Relaxed structures from a DFT study of an N vacancy near the interface of Si3N4 on the polar faces of GaN

They can include metastable forms and reference structures, such as a clean host or a free molecule. Learned potentials proposed many of the starting structures, and made any amorphous part.

A periodic cell (Ga75H21N145Si50, net moment 1 μB), relaxed in r2SCAN:
291
Lattice="11.4786 0 0 -0.4415 11.4701 0 -0.2932 -0.2245 23.9293" pbc="T T T"
H 7.208 10.32 0.033
N 10.18 1.197 0.483
N -0.013 6.57 0.578
N 9.152 4.372 0.68
N 6.993 1.951 0.805
N 6.125 4.986 0.774
N 2.162 8.824 0.831
N 10.542 9.604 0.788
N 4.337 11.065 0.817
N 1.699 0.4 0.851
N 3.827 2.688 0.884
N 0.74 3.518 0.88
N 3.04 5.749 0.857
N 8.296 7.34 0.932
N 5.258 8.061 0.887
N 7.42 10.391 1.018
Ga 8.741 2.473 1.257
Ga 9.239 10.945 1.325
Ga 0.411 1.633 1.398
Ga 5.691 3.164 1.407
Ga 10.919 4.831 1.436
Ga 4.733 6.248 1.417
Ga 1.762 6.996 1.358
Ga 10.121 7.817 1.362
Ga 0.842 10.154 1.389
Ga 6.548 0.267 1.484
Ga 3.381 0.872 1.475
Ga 2.567 4.064 1.479
Ga 7.839 5.549 1.464
Ga 3.912 9.313 1.495
Ga 6.993 8.602 1.552
N 8.797 2.501 3.272
N 1.686 7.08 3.345
N 10.102 7.84 3.316
N 9.223 10.93 3.299
N 6.539 0.198 3.422
N 3.477 0.941 3.417
N 0.362 1.727 3.358
N 5.655 3.263 3.367
N 2.565 3.999 3.417
N 10.957 4.819 3.35
N 7.872 5.547 3.381
N 4.807 6.315 3.38
N 3.907 9.357 3.409
N 0.818 10.113 3.361
N 6.999 8.61 3.456
Ga 1.687 0.44 3.995
Ga 10.09 1.234 3.99
Ga 7.013 2.005 3.963
Ga 3.903 2.734 4.026
Ga 0.8 3.504 4.004
Ga 9.202 4.265 3.989
Ga 6.098 5.032 4.018
Ga 3.02 5.804 3.984
Ga -0.057 6.593 4.013
Ga 8.346 7.332 4.013
Ga 2.121 8.851 4.017
Ga 10.533 9.641 3.97
Ga 7.461 10.422 4.004
Ga 5.228 8.08 4.051
Ga 4.346 11.15 4.055
N 10.096 1.245 5.946
N 7.008 2.014 5.928
N 9.21 4.293 5.934
N 3.027 5.817 5.944
N 8.343 7.354 5.949
N 10.534 9.659 5.922
N 7.461 10.429 5.95
N 1.692 0.469 5.958
N 3.907 2.76 5.974
N 0.811 3.525 5.953
N 6.116 5.053 5.957
N -0.066 6.59 5.957
N 5.232 8.108 5.981
N 2.136 8.882 5.964
N 4.345 11.17 5.991
Ga 6.563 0.232 6.573
Ga 3.452 0.983 6.608
Ga 0.384 1.748 6.614
Ga 8.766 2.513 6.579
Ga 5.674 3.271 6.593
Ga 2.579 4.038 6.596
Ga 10.976 4.798 6.586
Ga 7.882 5.57 6.57
Ga 4.788 6.318 6.596
Ga 1.714 7.091 6.584
Ga 10.102 7.891 6.582
Ga 7.009 8.639 6.562
Ga 3.903 9.382 6.6
Ga 0.814 10.163 6.603
Ga 9.228 10.932 6.587
N 6.553 0.244 8.523
N 8.767 2.536 8.524
N 5.669 3.291 8.544
N 10.984 4.808 8.534
N 7.878 5.6 8.508
N 4.798 6.329 8.54
N 1.719 7.101 8.523
N 10.11 7.933 8.524
N 7.012 8.663 8.498
N 3.911 9.383 8.538
N 9.24 10.955 8.534
N 3.457 1.002 8.557
N 0.402 1.764 8.58
N 2.582 4.05 8.552
N 0.826 10.178 8.565
Ga 9.198 4.333 9.14
Ga -0.067 6.62 9.104
Ga 8.343 7.391 9.117
Ga 5.262 8.115 9.135
Ga 7.464 10.45 9.12
Ga 4.333 11.178 9.139
Ga 10.098 1.274 9.176
Ga 7.001 2.029 9.159
Ga 3.902 2.785 9.208
Ga 0.838 3.55 9.235
Ga 6.128 5.07 9.182
Ga 3.035 5.827 9.192
Ga 2.142 8.882 9.171
Ga 10.55 9.707 9.245
Ga 1.718 0.477 9.251
N -0.093 6.651 11.013
N 8.358 7.435 11.032
N 7.471 10.493 11.05
N 10.088 1.322 11.111
N 6.997 2.042 11.114
N 9.176 4.387 11.068
N 6.133 5.072 11.146
N 3.042 5.841 11.137
N 5.307 8.106 11.077
N 2.158 8.855 11.114
N 4.308 11.145 11.074
N 1.739 0.474 11.225
N 3.902 2.802 11.162
N 0.835 3.578 11.233
N 10.562 9.779 11.26
Ga 6.516 0.231 11.621
Ga 8.772 2.608 11.72
Ga 5.672 3.288 11.745
Ga 10.943 4.895 11.656
Ga 7.874 5.704 11.741
Ga 1.65 7.056 11.688
Ga 10.108 7.943 11.735
Ga 7.057 8.702 11.666
Ga 3.957 9.333 11.66
Ga 3.513 1 11.836
Ga 0.377 1.757 11.833
Ga 4.815 6.357 11.779
Ga 9.168 11.067 11.805
Ga 2.611 4.096 11.922
Ga 0.925 10.143 11.907
H 3.846 1.088 13.4
H 0.26 1.529 13.371
N 6.392 0.071 13.485
N 7.402 8.885 13.534
N 8.845 2.967 13.594
N 10.73 5.179 13.588
N 1.348 7.046 13.604
N 10.084 7.854 13.63
N 3.96 8.79 13.594
N 8.06 5.946 13.663
N 4.902 6.205 13.689
N 9.118 0.023 13.842
N 5.628 3.198 13.835
N 2.945 4.24 13.81
N 1.501 9.804 13.804
H 6.593 3.489 14.039
H -0.099 4.49 14.003
H 4.075 9.711 14.041
Si 9.058 4.633 14.107
Si 8.467 7.628 14.172
Si 2.288 8.303 14.182
Si 7.181 10.496 14.151
Si -0.231 6.792 14.261
Si 4.536 4.659 14.356
H 9.444 11.035 14.372
Si 5.803 1.377 14.485
H 0.478 2.631 14.453
Si 8.842 1.644 14.723
Si 4.817 7.597 14.681
N 0.548 3.379 15.148
Si 0.996 10.562 15.185
Si 2.152 3.927 15.297
N 1.706 0.742 15.54
N 7.276 1.575 15.486
N 3.155 7.676 15.673
N 10.818 10.604 15.705
N 4.911 0.646 15.836
N 9.188 4.317 15.761
N 10.161 1.754 15.901
N 8.512 7.963 15.878
N 6.973 10.386 15.857
N 3.336 2.841 15.967
N -0.387 6.762 16.026
N 5.709 7.929 15.981
Si 10.597 3.409 16.148
N 4.605 5.02 16.093
Si 0.02 0.749 16.308
Si 3.225 1.205 16.274
H 9.083 5.093 16.404
N 1.91 5.289 16.382
Si 7.053 8.742 16.438
Si 6.65 0.309 16.513
Si 3.367 6.156 16.646
N 1.505 9.694 16.666
Si 3.154 9.161 16.782
Si 9.82 7.6 16.904
Si 4.391 3.575 17.092
H 6.495 2.64 17.246
Si 0.462 5.706 17.194
Si -0.099 10.075 17.277
N 11.036 4.161 17.601
N 5.635 2.58 17.794
H 6.726 6.12 17.795
N 0.088 0.236 18.019
N 2.837 1.228 17.957
N 10.466 8.871 17.961
N 9.337 6.427 18.074
N 7.233 8.971 18.127
N 7.138 0.389 18.2
H 2.418 0.393 18.34
N 3.738 6.573 18.289
N 3.33 3.955 18.374
H 8.763 1.921 18.719
N 0.558 6.645 18.671
Si 7.837 6.004 18.758
Si 3.609 8.203 18.822
Si 7.558 10.495 18.89
Si 2.635 2.558 19.02
Si 9.965 3.817 18.997
Si 5.968 1.358 19.123
N 9.691 2.119 19.09
N 8.234 4.395 19.265
Si 10.537 0.654 19.421
Si 3.779 5.233 19.412
Si 10.492 6.427 19.374
N 9.161 10.668 19.497
Si 6.571 8.312 19.585
Si 10.213 9.236 19.65
N 2.202 8.518 19.784
N 5.043 0.023 19.885
N 4.898 8.488 19.859
N 1.173 2.81 19.961
N 5.302 4.699 20.148
N 10.78 4.861 20.082
Si 1.502 6.996 20.149
N 7.385 6.934 20.198
N 3.703 2.245 20.304
N 9.869 7.716 20.313
N 6.816 9.906 20.327
Si 7.024 4.009 20.403
N 2.327 5.483 20.366
N 6.423 2.386 20.45
N 2.171 0.186 20.557
Si 0.921 4.417 20.638
N 0.036 9.756 20.71
Si 1.783 9.923 20.749
Si 4.98 9.996 20.766
Si 3.791 0.636 20.868
Si 4.905 3.184 20.903
Si 1.159 1.466 21.126
N 11.034 0.836 21.207
H -0.337 10.595 21.176
Si 8.645 7.353 21.455
H 0.163 8.126 21.617
N 0.624 7.216 21.688
N 3.294 9.979 21.706
Si 7.374 10.113 21.95
N 7.303 4.302 22.141
N 8.424 0.279 22.185
N 0.625 4.709 22.346
N 8.232 8.718 22.35
N 9.459 5.978 22.372
N 5.65 10.23 22.411
H 7.612 0.809 22.521
N 4.134 0.935 22.531
Si 9.838 1.209 22.532
N 10.069 2.958 22.546
N 4.529 3.59 22.512
H 5.43 6.106 22.538
N 1.672 2.242 22.586
Si -0.269 6.128 22.71
Si 8.91 4.341 22.827
Si 5.758 4.728 22.959
Si 4.152 10.842 23.013
Si 3.416 2.372 23.096
Si 0.332 3.253 23.097
H 1.924 8.592 23.74
H 10.175 9.36 23.696
H 7.966 7.266 23.849
H 4.997 7.878 23.797

A periodic cell (Ga75H21N145Si50, net moment 1 μB), relaxed in r2SCAN:
291
Lattice="11.4786 0 0 -0.4415 11.4701 0 -0.2932 -0.2245 23.9293" pbc="T T T"
H 7.211 10.318 0.031
N 10.182 1.195 0.481
N -0.01 6.568 0.577
N 9.154 4.37 0.678
N 1.701 0.399 0.849
N 6.995 1.949 0.803
N 6.128 4.984 0.773
N 2.164 8.822 0.829
N 10.544 9.602 0.786
N 4.339 11.063 0.815
N 3.829 2.686 0.882
N 0.742 3.516 0.878
N 3.043 5.747 0.855
N 8.298 7.339 0.93
N 5.26 8.059 0.885
N 7.422 10.389 1.017
Ga 8.743 2.471 1.255
Ga 9.241 10.944 1.323
Ga 0.413 1.631 1.396
Ga 5.693 3.162 1.405
Ga 10.921 4.83 1.435
Ga 4.735 6.246 1.415
Ga 1.764 6.994 1.356
Ga 10.123 7.815 1.361
Ga 0.844 10.152 1.387
Ga 6.55 0.266 1.482
Ga 3.383 0.87 1.473
Ga 2.569 4.062 1.477
Ga 7.841 5.547 1.462
Ga 6.995 8.6 1.55
Ga 3.914 9.311 1.493
N 8.799 2.5 3.27
N 10.959 4.818 3.348
N 1.688 7.078 3.343
N 10.104 7.838 3.314
N 9.225 10.929 3.297
N 6.541 0.197 3.42
N 3.479 0.939 3.415
N 0.364 1.726 3.356
N 5.657 3.261 3.365
N 2.567 3.997 3.415
N 7.874 5.545 3.379
N 4.809 6.313 3.379
N 3.909 9.355 3.408
N 0.82 10.111 3.359
N 7.001 8.608 3.454
Ga 1.689 0.438 3.993
Ga 10.092 1.232 3.988
Ga 7.015 2.003 3.962
Ga 3.905 2.733 4.024
Ga 0.802 3.502 4.002
Ga 9.204 4.263 3.987
Ga 6.101 5.03 4.016
Ga 3.022 5.802 3.982
Ga -0.054 6.591 4.011
Ga 8.348 7.33 4.011
Ga 5.231 8.078 4.05
Ga 2.123 8.849 4.016
Ga 10.535 9.639 3.969
Ga 7.463 10.42 4.002
Ga 4.348 11.148 4.053
N 10.098 1.243 5.944
N 7.01 2.012 5.926
N 9.212 4.291 5.932
N 3.03 5.815 5.942
N 8.345 7.353 5.947
N 10.536 9.657 5.92
N 7.463 10.427 5.948
N 1.695 0.468 5.956
N 3.909 2.758 5.972
N 0.813 3.524 5.951
N 6.119 5.051 5.955
N -0.063 6.589 5.955
N 5.234 8.106 5.979
N 2.138 8.88 5.962
N 4.347 11.168 5.99
Ga 6.565 0.23 6.571
Ga 3.455 0.981 6.606
Ga 0.386 1.746 6.612
Ga 8.768 2.511 6.578
Ga 5.676 3.269 6.591
Ga 2.581 4.037 6.594
Ga 10.978 4.796 6.585
Ga 7.884 5.568 6.568
Ga 4.791 6.316 6.594
Ga 1.716 7.09 6.582
Ga 10.104 7.889 6.58
Ga 7.012 8.637 6.56
Ga 3.905 9.38 6.598
Ga 0.816 10.161 6.601
Ga 9.23 10.93 6.585
N 6.556 0.242 8.521
N 8.769 2.534 8.523
N 5.671 3.29 8.542
N 2.584 4.048 8.55
N 10.986 4.806 8.532
N 7.88 5.599 8.506
N 4.801 6.327 8.538
N 1.721 7.099 8.521
N 10.112 7.931 8.522
N 7.014 8.661 8.497
N 3.913 9.381 8.536
N 9.242 10.953 8.532
N 3.459 1 8.556
N 0.404 1.763 8.579
N 0.829 10.176 8.563
Ga 9.2 4.332 9.138
Ga -0.064 6.619 9.102
Ga 8.345 7.39 9.115
Ga 5.264 8.113 9.133
Ga 7.466 10.448 9.118
Ga 4.335 11.177 9.137
Ga 1.72 0.476 9.249
Ga 10.1 1.272 9.174
Ga 7.003 2.027 9.157
Ga 3.904 2.783 9.206
Ga 0.84 3.548 9.233
Ga 6.13 5.068 9.18
Ga 3.037 5.825 9.19
Ga 2.144 8.88 9.17
Ga 10.553 9.705 9.243
N -0.091 6.65 11.011
N 8.36 7.433 11.03
N 7.473 10.492 11.048
N 10.09 1.32 11.109
N 7 2.04 11.113
N 9.178 4.385 11.066
N 6.135 5.07 11.144
N 3.044 5.84 11.135
N 5.309 8.104 11.075
N 2.16 8.854 11.112
N 4.31 11.143 11.072
N 1.741 0.472 11.223
N 3.904 2.8 11.16
N 0.837 3.576 11.231
N 10.564 9.777 11.258
Ga 6.518 0.229 11.619
Ga 8.774 2.606 11.718
Ga 5.674 3.286 11.743
Ga 10.945 4.894 11.654
Ga 7.876 5.703 11.739
Ga 1.652 7.055 11.686
Ga 10.111 7.941 11.734
Ga 7.059 8.7 11.664
Ga 3.959 9.331 11.658
Ga 3.515 0.998 11.834
Ga 0.379 1.755 11.831
Ga 4.817 6.356 11.777
Ga 9.171 11.065 11.804
Ga 2.613 4.094 11.92
Ga 0.927 10.142 11.905
H 3.848 1.086 13.398
H 0.262 1.527 13.37
N 6.394 0.069 13.483
N 7.405 8.883 13.532
N 8.847 2.965 13.592
N 10.733 5.177 13.586
N 1.35 7.044 13.602
N 10.086 7.852 13.628
N 3.963 8.789 13.592
N 8.062 5.944 13.661
N 4.904 6.203 13.687
N 9.12 0.022 13.841
N 5.63 3.196 13.833
N 2.947 4.238 13.808
N 1.503 9.802 13.802
H 6.596 3.487 14.037
H -0.096 4.488 14.001
H 4.077 9.709 14.039
Si 9.06 4.632 14.106
Si 7.183 10.494 14.149
Si 8.469 7.626 14.17
Si 2.29 8.301 14.181
Si -0.229 6.79 14.26
Si 4.538 4.657 14.354
H 9.446 11.033 14.37
Si 5.804 1.375 14.483
H 0.48 2.629 14.451
Si 8.844 1.643 14.721
Si 4.82 7.595 14.679
N 0.55 3.377 15.146
Si 0.998 10.56 15.183
Si 2.154 3.925 15.295
N 1.708 0.74 15.538
N 7.278 1.573 15.484
N 3.158 7.674 15.671
N 10.82 10.602 15.703
N 4.913 0.644 15.834
N 9.19 4.316 15.759
N 10.164 1.752 15.9
N 8.514 7.961 15.876
N 6.975 10.385 15.855
N 3.338 2.84 15.965
N -0.384 6.76 16.024
N 5.711 7.927 15.979
Si 10.599 3.408 16.146
N 4.607 5.018 16.091
Si 0.022 0.747 16.306
Si 3.227 1.204 16.272
H 9.085 5.091 16.403
N 1.912 5.287 16.38
Si 7.055 8.741 16.436
Si 6.652 0.307 16.511
Si 3.369 6.154 16.644
N 1.507 9.693 16.664
Si 3.156 9.159 16.78
Si 9.822 7.598 16.903
Si 4.393 3.573 17.09
H 6.497 2.638 17.244
Si 0.464 5.704 17.192
Si -0.097 10.074 17.276
N 11.038 4.159 17.599
N 5.637 2.578 17.792
H 6.728 6.118 17.793
N 0.09 0.235 18.017
N 2.839 1.226 17.955
N 10.468 8.869 17.959
N 9.339 6.426 18.072
N 7.235 8.969 18.125
N 7.14 0.387 18.198
H 2.42 0.391 18.338
N 3.74 6.571 18.287
N 3.332 3.954 18.372
H 8.765 1.919 18.718
N 0.56 6.644 18.669
Si 7.839 6.003 18.756
Si 3.611 8.201 18.82
Si 7.56 10.494 18.888
Si 2.637 2.556 19.019
Si 9.967 3.815 18.995
Si 5.97 1.356 19.121
N 9.693 2.117 19.088
N 8.236 4.394 19.263
Si 10.539 0.652 19.419
Si 3.781 5.231 19.41
Si 10.494 6.425 19.372
N 9.163 10.666 19.496
Si 6.573 8.311 19.583
Si 10.215 9.235 19.648
N 2.204 8.516 19.783
N 5.045 0.021 19.883
N 4.9 8.486 19.857
N 1.175 2.808 19.959
N 5.304 4.697 20.146
N 10.782 4.859 20.08
Si 1.504 6.994 20.147
N 7.387 6.932 20.196
N 3.705 2.243 20.302
N 9.871 7.714 20.311
N 6.818 9.905 20.325
N 6.426 2.384 20.448
Si 7.026 4.008 20.401
N 2.329 5.481 20.364
N 2.173 0.185 20.555
Si 0.923 4.415 20.636
N 0.039 9.754 20.708
Si 1.785 9.921 20.747
Si 4.982 9.994 20.764
Si 3.793 0.634 20.867
Si 4.907 3.183 20.901
Si 1.161 1.464 21.124
N 11.036 0.835 21.205
H -0.335 10.593 21.174
Si 8.647 7.352 21.453
H 0.165 8.124 21.616
N 0.626 7.214 21.686
N 3.296 9.978 21.704
Si 7.376 10.111 21.948
N 7.305 4.301 22.139
N 8.426 0.277 22.183
N 0.627 4.707 22.344
N 8.234 8.716 22.348
N 9.461 5.976 22.37
N 5.652 10.228 22.409
H 7.614 0.807 22.519
N 4.136 0.934 22.529
Si 9.84 1.207 22.53
N 10.071 2.956 22.544
N 4.532 3.588 22.511
H 5.433 6.104 22.536
N 1.674 2.24 22.584
Si -0.266 6.127 22.708
Si 8.912 4.339 22.825
Si 5.76 4.726 22.957
Si 4.154 10.841 23.011
Si 3.418 2.371 23.095
Si 0.334 3.251 23.095
H 1.927 8.591 23.738
H 10.177 9.358 23.694
H 7.968 7.264 23.847
H 5 7.876 23.795

A periodic cell (Ga75H21N145Si50, charge +1), relaxed in HSE06:
291
Lattice="11.4786 0 0 -0.4415 11.4701 0 -0.2932 -0.2245 23.9293" pbc="T T T"
H 7.213 10.311 0.033
N 10.185 1.201 0.477
N -0.013 6.571 0.574
N 9.155 4.375 0.673
N 6.997 1.95 0.821
N 6.128 4.986 0.768
N 2.164 8.827 0.838
N 10.545 9.605 0.797
N 4.341 11.069 0.811
N 1.702 0.402 0.864
N 3.829 2.693 0.875
N 0.744 3.52 0.871
N 3.041 5.751 0.874
N 8.301 7.342 0.933
N 5.261 8.062 0.894
N 7.425 10.388 1.017
Ga 8.745 2.475 1.257
Ga 9.242 10.946 1.327
Ga 0.415 1.638 1.396
Ga 5.693 3.165 1.404
Ga 10.923 4.83 1.431
Ga 4.737 6.248 1.418
Ga 1.762 6.998 1.361
Ga 10.124 7.818 1.369
Ga 0.843 10.156 1.398
Ga 6.555 0.263 1.487
Ga 3.385 0.878 1.472
Ga 2.568 4.063 1.48
Ga 7.841 5.55 1.461
Ga 3.915 9.316 1.494
Ga 6.998 8.601 1.557
N 8.802 2.496 3.273
N 10.96 4.815 3.346
N 1.685 7.077 3.347
N 10.104 7.836 3.322
N 9.225 10.927 3.303
N 6.543 0.191 3.425
N 3.481 0.937 3.416
N 0.363 1.724 3.358
N 5.657 3.257 3.366
N 2.566 3.993 3.417
N 7.876 5.541 3.378
N 4.811 6.31 3.383
N 3.909 9.354 3.411
N 0.818 10.111 3.368
N 7.003 8.605 3.461
Ga 1.69 0.437 3.992
Ga 10.094 1.228 3.993
Ga 7.017 1.998 3.958
Ga 3.905 2.729 4.022
Ga 0.801 3.498 4.002
Ga 9.206 4.259 3.986
Ga 6.103 5.026 4.013
Ga 3.021 5.798 3.976
Ga -0.055 6.586 4.013
Ga 8.349 7.325 4.013
Ga 5.231 8.076 4.049
Ga 2.122 8.847 4.015
Ga 10.534 9.637 3.975
Ga 7.465 10.416 4.007
Ga 4.348 11.147 4.054
N 7.013 1.998 5.927
N 9.215 4.28 5.933
N 3.026 5.807 5.94
N 10.536 9.649 5.931
N 1.695 0.461 5.96
N 10.1 1.231 5.953
N 3.908 2.749 5.972
N 0.811 3.514 5.955
N 6.121 5.04 5.954
N -0.065 6.58 5.96
N 8.347 7.344 5.951
N 5.234 8.099 5.982
N 2.135 8.873 5.964
N 7.465 10.417 5.956
N 4.349 11.162 5.995
Ga 6.568 0.218 6.573
Ga 3.453 0.973 6.605
Ga 0.388 1.737 6.616
Ga 8.77 2.5 6.576
Ga 5.677 3.255 6.579
Ga 2.58 4.027 6.586
Ga 10.979 4.787 6.584
Ga 7.888 5.557 6.559
Ga 4.788 6.303 6.58
Ga 1.714 7.083 6.577
Ga 10.105 7.88 6.582
Ga 7.012 8.627 6.556
Ga 3.901 9.373 6.589
Ga 0.816 10.155 6.603
Ga 9.229 10.92 6.592
N 6.561 0.218 8.534
N 8.77 2.517 8.528
N 5.672 3.264 8.532
N 2.583 4.034 8.546
N 10.989 4.794 8.538
N 7.888 5.582 8.501
N 4.797 6.306 8.526
N 1.717 7.092 8.521
N 10.111 7.919 8.532
N 7.013 8.643 8.502
N 3.905 9.371 8.529
N 9.239 10.934 8.549
N 3.458 0.987 8.562
N 0.404 1.747 8.591
N 0.829 10.168 8.573
Ga 9.205 4.314 9.131
Ga 6.134 5.043 9.145
Ga -0.063 6.606 9.102
Ga 8.344 7.37 9.105
Ga 5.249 8.097 9.098
Ga 7.466 10.424 9.126
Ga 4.333 11.161 9.128
Ga 10.101 1.255 9.176
Ga 7.002 2.008 9.152
Ga 3.905 2.773 9.196
Ga 0.843 3.534 9.232
Ga 3.029 5.811 9.17
Ga 2.141 8.87 9.17
Ga 10.558 9.691 9.247
Ga 1.722 0.463 9.258
N -0.092 6.639 11.017
N 8.351 7.409 11.037
N 5.28 8.08 11.039
N 10.088 1.29 11.12
N 6.998 2.006 11.114
N 9.185 4.361 11.067
N 6.146 5.033 11.101
N 3.03 5.827 11.117
N 2.158 8.843 11.122
N 7.473 10.439 11.087
N 4.308 11.12 11.069
N 3.907 2.792 11.158
N 0.843 3.564 11.237
N 1.753 0.459 11.255
N 10.576 9.758 11.277
Ga 6.514 0.201 11.614
Ga 10.95 4.88 11.648
Ga 7.02 8.646 11.608
Ga 8.77 2.581 11.705
Ga 5.68 3.267 11.743
Ga 7.871 5.662 11.714
Ga 4.812 6.309 11.697
Ga 1.651 7.048 11.696
Ga 10.104 7.923 11.72
Ga 3.948 9.311 11.66
Ga 3.538 0.993 11.807
Ga 0.378 1.746 11.835
Ga 9.177 11.036 11.806
Ga 2.621 4.09 11.918
Ga 0.945 10.124 11.931
H 4.005 1.142 13.401
H 0.237 1.537 13.38
N 6.316 0.009 13.474
N 8.827 2.931 13.581
N 10.726 5.189 13.581
N 5.051 6.217 13.597
N 1.34 7.085 13.604
N 10.011 7.857 13.625
N 4.046 8.74 13.618
N 7.046 8.656 13.609
N 8.049 5.884 13.652
N 9.046 -0.091 13.85
N 5.63 3.192 13.821
N 2.99 4.328 13.798
N 1.59 9.8 13.861
H 6.601 3.434 14.041
H -0.087 4.524 14.004
H 4.132 9.667 14.05
Si 9.069 4.59 14.089
Si -0.246 6.819 14.25
Si 8.431 7.517 14.196
Si 2.366 8.274 14.225
Si 7.064 10.462 14.175
Si 4.596 4.719 14.326
Si 5.438 7.728 14.304
Si 5.697 1.34 14.443
H 0.521 2.678 14.446
H 9.373 10.95 14.404
Si 8.793 1.613 14.711
N 0.584 3.417 15.149
Si 0.993 10.606 15.175
Si 2.195 3.992 15.289
N 7.215 1.524 15.439
N 1.684 0.79 15.504
N 9.188 4.319 15.746
N 10.801 10.651 15.656
N 4.848 0.591 15.835
N 10.15 1.787 15.838
N 2.884 7.783 15.836
N 3.354 2.863 15.932
N 5.646 7.825 15.927
N 8.464 7.945 15.876
N 6.86 10.329 15.863
N -0.392 6.787 16.011
Si 10.61 3.438 16.123
N 4.64 5.044 16.064
Si 0.011 0.81 16.251
Si 3.196 1.24 16.269
H 9.091 5.11 16.369
N 1.972 5.344 16.377
Si 6.583 0.298 16.499
Si 6.964 8.677 16.456
Si 3.46 6.246 16.593
N 1.453 9.907 16.766
Si 9.806 7.611 16.891
Si 2.748 8.938 17.019
Si 4.397 3.599 17.061
H 6.483 2.618 17.209
Si 0.497 5.737 17.171
Si -0.213 10.178 17.266
N 11.048 4.195 17.576
N 5.624 2.571 17.756
H 6.729 6.152 17.805
N 2.793 1.26 17.938
N 10.437 8.907 17.928
N 0.017 0.308 17.973
N 9.34 6.445 18.065
N 7.185 8.963 18.128
N 7.108 0.387 18.172
H 2.37 0.428 18.319
N 3.792 6.596 18.287
N 3.342 3.969 18.351
N 0.568 6.693 18.648
H 8.725 1.986 18.767
Si 7.844 6.028 18.762
Si 3.643 8.165 18.941
Si 7.538 10.507 18.866
Si 2.639 2.581 19.011
Si 9.97 3.858 18.973
Si 5.952 1.375 19.104
N 9.675 2.166 19.077
N 8.241 4.423 19.261
Si 10.506 0.698 19.408
Si 3.79 5.233 19.395
Si 10.502 6.455 19.355
N 9.149 10.691 19.463
Si 6.591 8.326 19.62
Si 10.204 9.261 19.634
N 2.218 8.506 19.837
N 5.04 0.036 19.87
N 1.177 2.829 19.947
N 4.925 8.499 19.923
N 5.306 4.707 20.141
N 10.796 4.893 20.058
N 7.4 6.944 20.209
Si 1.488 6.989 20.158
N 3.711 2.25 20.283
N 2.33 5.491 20.342
N 9.873 7.739 20.295
N 6.825 9.933 20.321
N 6.427 2.402 20.421
Si 7.026 4.026 20.394
N 2.167 0.202 20.542
Si 0.923 4.428 20.629
N 0.039 9.78 20.672
Si 1.783 9.947 20.753
Si 4.993 10.037 20.776
Si 3.788 0.641 20.864
Si 4.911 3.189 20.893
Si 1.158 1.486 21.108
H -0.331 10.63 21.122
N 11.029 0.856 21.183
Si 8.66 7.367 21.453
H 0.146 8.125 21.598
N 0.606 7.218 21.678
N 3.304 10.026 21.69
Si 7.388 10.136 21.946
N 7.306 4.304 22.131
N 8.435 0.294 22.182
N 0.625 4.717 22.334
N 8.238 8.735 22.334
N 9.459 5.986 22.363
N 5.661 10.263 22.405
H 7.623 0.823 22.513
N 4.136 0.954 22.52
Si 9.846 1.221 22.536
N 10.076 2.968 22.543
N 4.532 3.596 22.5
H 5.434 6.106 22.531
N 1.672 2.252 22.572
Si -0.275 6.128 22.708
Si 8.911 4.346 22.823
Si 5.762 4.729 22.952
Si 4.162 10.869 23.012
Si 3.416 2.385 23.088
Si 0.334 3.261 23.09
H 1.922 8.597 23.75
H 10.179 9.362 23.708
H 5.004 7.874 23.805
H 7.974 7.264 23.852
